Relaxed structures from a DFT study of Y on Al's site at the top of the slip by 1/6[11-2] on (111) in Al (Fm-3m)

They can include metastable forms and reference structures, such as a clean host or a free molecule. Learned potentials proposed many of the starting structures, and made any amorphous part.

A guest at one site (Al119Y), relaxed in r2SCAN with the slip held:
120
Lattice="8.4746 -4.8928 0 0 9.7857 0 -0.5367 1.3211 23.1766" pbc="T T T"
Al 5.65 -1.632 1.089
Al 1.414 0.815 1.09
Al 4.235 0.816 1.091
Al 7.063 0.816 1.088
Al 0 3.261 1.084
Al 2.825 3.261 1.091
Al 5.649 3.262 1.086
Al 1.412 5.709 1.088
Al 4.238 5.709 1.087
Al 7.061 5.709 1.088
Al 0 8.153 1.088
Al 2.824 8.156 1.087
Al 4.236 -0.815 3.382
Al 7.061 -0.815 3.383
Al 0 1.632 3.383
Al 2.823 1.631 3.391
Al 5.65 1.631 3.383
Al 1.413 4.076 3.382
Al 4.237 4.078 3.384
Al 7.065 4.079 3.381
Al 0.001 6.523 3.388
Al 2.825 6.523 3.382
Al 5.65 6.525 3.388
Al 1.413 8.969 3.383
Al 7.062 -2.439 5.686
Al 2.824 -0.008 5.691
Al 5.65 0 5.679
Al 1.406 2.45 5.691
Al 4.242 2.45 5.689
Al 7.063 2.45 5.68
Al -0.002 4.888 5.685
Al 2.825 4.893 5.679
Al 5.653 4.892 5.68
Al 1.419 7.334 5.685
Al 4.233 7.339 5.685
Al -0.001 9.785 5.676
Al 5.654 -1.631 7.992
Al 1.381 0.797 7.965
Al 4.261 0.8 7.974
Al 7.078 0.81 7.973
Al 0.009 3.263 8.016
Al 2.824 3.291 7.973
Al 5.643 3.259 7.992
Al 1.414 5.712 7.991
Al 4.24 5.723 7.973
Al 7.047 5.709 7.968
Al -0.007 8.141 7.969
Al 2.829 8.161 8.017
Al 7.081 -0.824 10.331
Al -0.124 1.609 10.316
Al 5.772 1.611 10.302
Al 7.041 4.065 10.282
Al 4.281 4.193 10.302
Al 0.011 6.511 10.318
Al 2.827 6.544 10.332
Al 5.644 6.54 10.32
Al 1.331 8.874 10.317
Al 4.301 -0.881 10.375
Al 1.389 4.166 10.373
Y 2.819 1.628 10.472
Al 7.936 -1.927 12.747
Al 0.907 0.522 12.72
Al 5.036 2.908 12.66
Al 7.921 2.967 12.694
Al 6.53 5.377 12.693
Al 2.298 7.837 12.749
Al 5.146 -1.982 12.776
Al 6.544 0.495 12.756
Al 0.857 5.449 12.774
Al 3.701 5.421 12.755
Al 3.77 0.403 12.911
Al 2.235 3.062 12.911
Al 7.94 -3.577 15.039
Al 6.528 3.768 15.023
Al 0.873 8.664 15.04
Al 3.696 -1.159 15.107
Al 6.526 -1.135 15.077
Al 2.287 1.32 15.12
Al 5.134 1.332 15.075
Al 7.932 1.334 15.068
Al 0.844 3.781 15.107
Al 3.721 3.781 15.076
Al 2.28 6.22 15.077
Al 5.12 6.203 15.069
Al 6.528 -2.759 17.37
Al 2.282 -0.321 17.375
Al 5.113 -0.309 17.374
Al 7.927 -0.297 17.386
Al 0.863 2.136 17.375
Al 3.707 2.14 17.376
Al 6.531 2.149 17.373
Al 2.289 4.583 17.375
Al 5.127 4.582 17.374
Al 7.934 4.581 17.351
Al 0.875 7.034 17.37
Al 3.706 7.014 17.386
Al 5.114 -1.94 19.671
Al 7.933 -1.94 19.676
Al 0.872 0.504 19.671
Al 3.7 0.506 19.667
Al 6.525 0.509 19.674
Al 2.288 2.951 19.667
Al 5.115 2.953 19.676
Al 7.939 2.955 19.669
Al 0.878 5.4 19.674
Al 3.703 5.395 19.674
Al 6.527 5.398 19.671
Al 2.287 7.841 19.675
Al 7.935 -3.572 21.971
Al 3.701 -1.126 21.968
Al 6.524 -1.124 21.967
Al 2.286 1.32 21.966
Al 5.113 1.322 21.971
Al 7.938 1.323 21.965
Al 0.876 3.768 21.968
Al 3.701 3.766 21.968
Al 6.528 3.768 21.966
Al 2.289 6.214 21.97
Al 5.114 6.213 21.966
Al 0.875 8.66 21.968

A guest at one site (Al119Y), relaxed in r2SCAN with the slip held:
120
Lattice="8.4746 -4.8928 0 0 9.7857 0 -0.5367 1.3211 23.1766" pbc="T T T"
Al 5.649 -1.63 1.075
Al 1.412 0.816 1.08
Al 4.238 0.816 1.075
Al 7.062 0.816 1.079
Al 0 3.263 1.076
Al 2.825 3.263 1.076
Al 5.651 3.262 1.074
Al 1.412 5.708 1.074
Al 4.237 5.707 1.079
Al 7.062 5.707 1.074
Al -0.001 8.154 1.074
Al 2.826 8.154 1.076
Al 4.239 -0.816 3.369
Al 7.056 -0.816 3.374
Al -0.007 1.636 3.372
Al 2.833 1.636 3.371
Al 5.651 1.636 3.373
Al 1.412 4.08 3.369
Al 4.243 4.076 3.372
Al 7.06 4.076 3.366
Al 0.005 6.519 3.373
Al 2.822 6.518 3.374
Al 5.648 6.53 3.374
Al 1.412 8.961 3.371
Al -0.034 9.766 5.646
Al 7.064 -2.443 5.691
Al 2.856 -0.017 5.651
Al 5.658 0.002 5.678
Al 4.238 2.447 5.692
Al 7.057 2.437 5.674
Al 1.413 2.482 5.651
Al -0.004 4.9 5.678
Al 2.83 4.897 5.678
Al 5.639 4.893 5.673
Al 1.415 7.339 5.692
Al 4.242 7.332 5.679
Al 5.643 -1.619 8.009
Al 4.334 0.833 8.019
Al 7.063 0.814 8.01
Al -0.055 3.343 8.02
Al 2.888 3.337 8.018
Al 5.658 3.267 8.002
Al 1.419 5.697 8.01
Al 4.236 5.71 8.01
Al 6.956 5.727 7.999
Al -0.037 8.053 8
Al 2.867 8.066 8.02
Y 1.401 0.809 8.113
Al 4.212 -0.794 10.339
Al 1.419 4.045 10.339
Al 7.08 4.086 10.299
Al -0.003 6.484 10.348
Al 5.612 6.542 10.347
Al 7.035 -0.808 10.375
Al 5.688 1.646 10.358
Al 4.271 4.103 10.357
Al 2.818 6.497 10.375
Al -0.076 1.663 10.489
Al 2.916 1.685 10.459
Al 1.402 8.887 10.489
Al 5.116 -1.945 12.742
Al 5.111 2.95 12.742
Al 7.942 2.958 12.715
Al 0.875 5.404 12.742
Al 6.533 5.399 12.714
Al 7.925 -1.916 12.79
Al 0.88 0.508 12.817
Al 3.702 0.482 12.764
Al 6.521 0.512 12.756
Al 2.27 2.966 12.765
Al 3.703 5.393 12.756
Al 2.303 7.821 12.79
Al 6.525 3.767 15.043
Al 7.924 -3.571 15.071
Al 3.704 -1.129 15.073
Al 6.515 -1.115 15.076
Al 2.296 1.325 15.074
Al 5.117 1.329 15.066
Al 7.939 1.325 15.056
Al 0.874 3.773 15.074
Al 3.709 3.767 15.067
Al 2.291 6.2 15.076
Al 5.117 6.212 15.056
Al 0.87 8.647 15.07
Al 6.521 -2.756 17.367
Al 2.287 -0.31 17.36
Al 5.114 -0.307 17.366
Al 7.939 -0.306 17.365
Al 0.874 2.136 17.36
Al 3.703 2.138 17.366
Al 6.526 2.139 17.356
Al 2.291 4.581 17.366
Al 5.114 4.582 17.358
Al 7.935 4.582 17.361
Al 0.874 7.025 17.366
Al 3.703 7.028 17.362
Al 5.112 -1.94 19.661
Al 7.938 -1.94 19.661
Al 0.874 0.505 19.66
Al 3.701 0.507 19.665
Al 6.526 0.508 19.659
Al 2.289 2.951 19.663
Al 5.115 2.953 19.658
Al 7.936 2.952 19.662
Al 0.876 5.399 19.662
Al 3.702 5.397 19.66
Al 6.523 5.397 19.664
Al 2.288 7.844 19.661
Al 7.939 -3.573 21.955
Al 3.702 -1.127 21.954
Al 6.525 -1.125 21.952
Al 2.286 1.321 21.958
Al 5.114 1.322 21.954
Al 7.937 1.322 21.954
Al 0.876 3.767 21.958
Al 3.7 3.768 21.954
Al 6.524 3.766 21.954
Al 2.29 6.215 21.953
Al 5.112 6.214 21.955
Al 0.876 8.661 21.954

A guest at one site (Al119Y), relaxed in r2SCAN with the slip held:
120
Lattice="8.4746 -4.8928 0 0 9.7857 0 -0.5367 1.3211 23.1766" pbc="T T T"
Al 5.649 -1.627 1.071
Al 1.412 0.803 1.05
Al 4.245 0.812 1.056
Al 7.057 0.814 1.07
Al -0.01 3.268 1.051
Al 2.837 3.269 1.051
Al 5.651 3.267 1.07
Al 1.413 5.717 1.056
Al 4.243 5.707 1.069
Al 7.055 5.704 1.056
Al 0.003 8.151 1.07
Al 2.82 8.15 1.07
Al -0.045 1.604 3.307
Al 2.87 1.606 3.306
Al 1.413 4.129 3.306
Al 4.249 -0.828 3.372
Al 7.073 -0.821 3.394
Al 5.666 1.627 3.372
Al 4.228 4.073 3.393
Al 7.05 4.066 3.373
Al -0.005 6.539 3.372
Al 2.829 6.538 3.371
Al 5.634 6.519 3.372
Al 1.412 8.983 3.396
Al 6.965 -2.449 5.716
Al 2.872 -0.085 5.716
Al 5.649 -0.001 5.714
Y 1.415 2.448 5.712
Al 4.337 2.448 5.714
Al 7.061 2.446 5.718
Al 5.65 4.893 5.715
Al -0.05 4.976 5.715
Al 2.876 4.978 5.712
Al 1.411 7.34 5.714
Al 4.237 7.338 5.718
Al -0.05 9.703 5.718
Al 4.224 0.822 8.035
Al 1.412 5.694 8.033
Al 7.074 5.714 8.033
Al 5.633 -1.629 8.054
Al 1.41 0.765 8.124
Al 7.049 0.828 8.055
Al -0.044 3.285 8.124
Al 2.873 3.29 8.125
Al 5.667 3.266 8.057
Al 4.251 5.721 8.055
Al -0.006 8.141 8.055
Al 2.829 8.138 8.056
Al 4.241 -0.815 10.366
Al 7.054 -0.814 10.384
Al -0.011 1.624 10.387
Al 2.834 1.626 10.386
Al 5.654 1.625 10.369
Al 1.414 4.088 10.387
Al 4.246 4.083 10.386
Al 7.059 4.076 10.367
Al 0.002 6.527 10.366
Al 2.822 6.531 10.37
Al 5.648 6.522 10.366
Al 1.41 8.962 10.384
Al 5.115 -1.939 12.747
Al 0.874 0.5 12.75
Al 2.29 2.952 12.748
Al 7.941 2.953 12.748
Al 6.519 5.395 12.746
Al 7.933 -1.941 12.75
Al 3.701 0.501 12.753
Al 6.523 0.514 12.756
Al 5.117 2.953 12.754
Al 0.872 5.402 12.753
Al 3.703 5.402 12.755
Al 2.294 7.838 12.756
Al 7.937 -3.572 15.054
Al 3.701 -1.125 15.055
Al 6.523 -1.126 15.057
Al 2.288 1.322 15.051
Al 5.115 1.322 15.057
Al 7.94 1.322 15.058
Al 0.876 3.767 15.051
Al 3.701 3.767 15.055
Al 6.526 3.768 15.053
Al 2.289 6.214 15.057
Al 5.112 6.214 15.055
Al 0.875 8.658 15.057
Al 5.113 -0.31 17.35
Al 6.526 2.138 17.349
Al 5.114 4.583 17.348
Al 3.701 7.029 17.35
Al 6.522 -2.758 17.353
Al 2.289 -0.31 17.35
Al 7.938 -0.31 17.352
Al 0.875 2.136 17.352
Al 3.702 2.137 17.353
Al 2.289 4.582 17.351
Al 7.936 4.583 17.351
Al 0.876 7.031 17.352
Al 5.112 -1.941 19.646
Al 7.938 -1.942 19.648
Al 0.875 0.507 19.646
Al 3.701 0.503 19.645
Al 6.526 0.505 19.644
Al 2.288 2.952 19.649
Al 5.115 2.952 19.645
Al 7.937 2.954 19.646
Al 0.876 5.399 19.649
Al 3.7 5.399 19.646
Al 6.524 5.396 19.645
Al 2.29 7.846 19.645
Al 7.935 -3.574 21.938
Al 3.701 -1.126 21.947
Al 6.524 -1.127 21.938
Al 2.29 1.319 21.939
Al 5.114 1.321 21.94
Al 7.938 1.324 21.939
Al 0.875 3.768 21.938
Al 3.703 3.767 21.94
Al 6.525 3.768 21.948
Al 2.289 6.217 21.94
Al 5.113 6.213 21.939
Al 0.875 8.662 21.939

A guest at one site (Al119Y), relaxed in r2SCAN with the slip held:
120
Lattice="8.4746 -4.8928 0 0 9.7857 0 -0.5367 1.3211 23.1766" pbc="T T T"
Al 1.366 0.789 1.001
Al 4.283 0.789 1.001
Al 2.825 3.316 1.001
Al 5.662 -1.643 1.063
Al 7.079 0.811 1.063
Al 0.01 3.256 1.085
Al 5.641 3.258 1.085
Al 1.407 5.724 1.063
Al 4.242 5.723 1.063
Al 7.046 5.704 1.063
Al -0.012 8.143 1.065
Al 2.824 8.166 1.086
Al 8.378 -3.264 3.404
Al 4.285 -0.899 3.404
Al 7.061 -0.816 3.403
Y 2.826 1.631 3.407
Al 5.748 1.632 3.404
Al 7.063 4.078 3.404
Al 1.364 4.161 3.403
Al 4.287 4.162 3.402
Al 0 6.524 3.404
Al 2.824 6.523 3.404
Al 5.649 6.524 3.404
Al 1.362 8.887 3.406
Al 7.046 -2.443 5.747
Al 5.639 0.006 5.726
Al 7.078 2.452 5.749
Al -0.011 4.905 5.746
Al 2.826 4.881 5.724
Al 5.662 4.905 5.747
Al 1.407 7.325 5.749
Al 4.243 7.324 5.747
Al 0.009 9.79 5.728
Al 2.823 -0.054 5.813
Al 1.366 2.471 5.812
Al 4.285 2.474 5.813
Al 5.655 -1.63 8.051
Al 1.401 0.808 8.07
Al 4.248 0.81 8.07
Al 7.063 0.812 8.05
Al -0.007 3.266 8.066
Al 2.826 3.273 8.071
Al 5.658 3.266 8.068
Al 1.416 5.713 8.051
Al 4.235 5.711 8.051
Al 7.061 5.703 8.05
Al 2.825 8.146 8.066
Al -0.005 8.156 8.052
Al 4.237 -0.816 10.366
Al 7.06 -0.814 10.368
Al -0.002 1.631 10.367
Al 2.826 1.631 10.368
Al 5.652 1.633 10.369
Al 1.412 4.078 10.366
Al 4.239 4.079 10.369
Al 7.064 4.079 10.366
Al -0.001 6.526 10.358
Al 2.825 6.521 10.368
Al 5.651 6.521 10.357
Al 1.411 8.967 10.367
Al 5.113 -1.942 12.736
Al 7.936 -1.942 12.742
Al 0.875 0.506 12.742
Al 3.702 0.506 12.737
Al 6.529 0.506 12.742
Al 2.289 2.953 12.737
Al 5.112 2.951 12.742
Al 7.938 2.952 12.736
Al 0.877 5.399 12.739
Al 3.701 5.4 12.742
Al 6.523 5.398 12.739
Al 2.287 7.844 12.742
Al 7.934 -3.573 15.046
Al 3.701 -1.126 15.043
Al 6.525 -1.125 15.042
Al 2.288 1.32 15.046
Al 5.115 1.321 15.046
Al 7.939 1.322 15.042
Al 0.875 3.768 15.045
Al 3.701 3.767 15.045
Al 6.527 3.768 15.041
Al 2.288 6.215 15.043
Al 5.114 6.213 15.042
Al 0.874 8.661 15.045
Al 6.524 -2.757 17.338
Al 2.288 -0.309 17.337
Al 5.114 -0.312 17.336
Al 7.938 -0.31 17.336
Al 0.876 2.135 17.339
Al 3.7 2.136 17.341
Al 6.527 2.137 17.337
Al 2.288 4.584 17.34
Al 5.113 4.584 17.337
Al 7.937 4.581 17.336
Al 0.875 7.031 17.337
Al 3.702 7.031 17.336
Al 5.113 -1.942 19.641
Al 7.936 -1.943 19.633
Al 0.873 0.504 19.632
Al 3.704 0.503 19.633
Al 6.526 0.505 19.633
Al 2.287 2.953 19.632
Al 5.116 2.951 19.634
Al 7.938 2.952 19.641
Al 0.876 5.402 19.633
Al 3.701 5.402 19.634
Al 6.525 5.398 19.633
Al 2.288 7.847 19.632
Al 7.93 -3.576 21.922
Al 3.697 -1.13 21.937
Al 6.524 -1.121 21.938
Al 2.288 1.309 21.918
Al 5.121 1.317 21.922
Al 7.933 1.32 21.937
Al 0.865 3.774 21.919
Al 3.712 3.774 21.918
Al 6.527 3.772 21.937
Al 2.288 6.223 21.922
Al 5.118 6.212 21.936
Al 0.88 8.656 21.936

A guest at one site (Al119Y), relaxed in r2SCAN with the slip held:
120
Lattice="8.4746 -4.8928 0 0 9.7857 0 -0.5367 1.3211 23.1766" pbc="T T T"
Al 5.65 -1.631 1.099
Al 8.428 -1.546 1.099
Y 1.411 0.815 1.092
Al 4.335 0.816 1.1
Al 7.062 0.815 1.099
Al 8.425 3.177 1.101
Al 2.874 3.346 1.097
Al 5.65 3.262 1.099
Al 1.413 5.709 1.099
Al 4.237 5.708 1.099
Al 6.964 5.708 1.099
Al 2.874 8.071 1.1
Al 4.227 -0.811 3.419
Al 7.051 -0.804 3.439
Al 5.666 1.635 3.44
Al 1.413 4.066 3.417
Al 4.249 4.09 3.438
Al 7.072 4.082 3.418
Al -0.005 6.509 3.44
Al 2.83 6.509 3.44
Al 5.633 6.528 3.439
Al -0.046 1.657 3.501
Al 2.871 1.658 3.502
Al 1.413 8.916 3.501
Al 5.651 -0.005 5.742
Al 7.057 2.448 5.743
Al 0.004 4.896 5.743
Al 2.821 4.897 5.743
Al 5.649 4.888 5.743
Al 4.242 7.341 5.743
Al 7.056 -2.441 5.757
Al 2.835 -0.007 5.76
Al 1.413 2.459 5.761
Al 4.244 2.45 5.758
Al 1.413 7.33 5.758
Al -0.011 9.779 5.76
Al 5.649 -1.629 8.05
Al 4.238 0.818 8.049
Al 7.062 0.816 8.041
Al -0.003 3.263 8.049
Al 5.65 3.263 8.049
Al 4.238 5.708 8.041
Al 7.06 5.71 8.049
Al 0.001 8.151 8.049
Al 2.824 8.152 8.049
Al 1.413 0.815 8.05
Al 2.827 3.263 8.051
Al 1.413 5.706 8.051
Al 4.236 -0.815 10.354
Al 7.061 -0.814 10.354
Al 0.001 1.631 10.351
Al 2.825 1.632 10.353
Al 5.651 1.631 10.351
Al 1.412 4.076 10.354
Al 4.238 4.079 10.353
Al 7.062 4.077 10.355
Al -0.001 6.523 10.354
Al 2.825 6.522 10.352
Al 5.649 6.524 10.353
Al 1.412 8.97 10.351
Al 5.113 -1.941 12.724
Al 7.937 -1.94 12.728
Al 0.874 0.505 12.729
Al 3.703 0.506 12.729
Al 6.528 0.507 12.725
Al 2.288 2.951 12.728
Al 5.114 2.952 12.723
Al 7.936 2.952 12.728
Al 0.876 5.399 12.726
Al 3.701 5.398 12.725
Al 6.522 5.398 12.729
Al 2.29 7.845 12.725
Al 7.938 -3.573 15.032
Al 3.701 -1.127 15.028
Al 6.526 -1.125 15.028
Al 2.288 1.32 15.033
Al 5.114 1.322 15.028
Al 7.937 1.322 15.029
Al 0.876 3.769 15.032
Al 3.7 3.768 15.028
Al 6.524 3.765 15.028
Al 2.29 6.215 15.027
Al 5.112 6.214 15.03
Al 0.875 8.661 15.03
Al 6.524 -2.758 17.323
Al 2.291 -0.312 17.324
Al 5.114 -0.31 17.324
Al 7.938 -0.307 17.324
Al 0.875 2.137 17.322
Al 3.703 2.135 17.324
Al 6.525 2.136 17.333
Al 2.288 4.586 17.324
Al 5.112 4.582 17.324
Al 7.936 4.581 17.323
Al 0.876 7.031 17.323
Al 3.7 7.029 17.332
Al 5.112 -1.936 19.632
Al 7.927 -1.933 19.612
Al 0.876 0.493 19.611
Al 3.709 0.501 19.616
Al 6.52 0.504 19.631
Al 7.942 2.948 19.631
Al 2.3 2.959 19.611
Al 5.114 2.957 19.631
Al 0.876 5.409 19.615
Al 3.706 5.397 19.631
Al 6.517 5.393 19.615
Al 2.284 7.84 19.631
Al 7.889 -3.6 21.865
Al 3.713 -1.137 21.933
Al 2.336 1.293 21.866
Al 5.13 1.316 21.932
Al 7.933 1.337 21.932
Al 0.876 3.824 21.866
Al 6.513 3.755 21.934
Al 2.292 6.23 21.931
Al 5.097 6.209 21.932
Al 6.536 -1.131 21.954
Al 3.691 3.763 21.953
Al 0.875 8.672 21.955
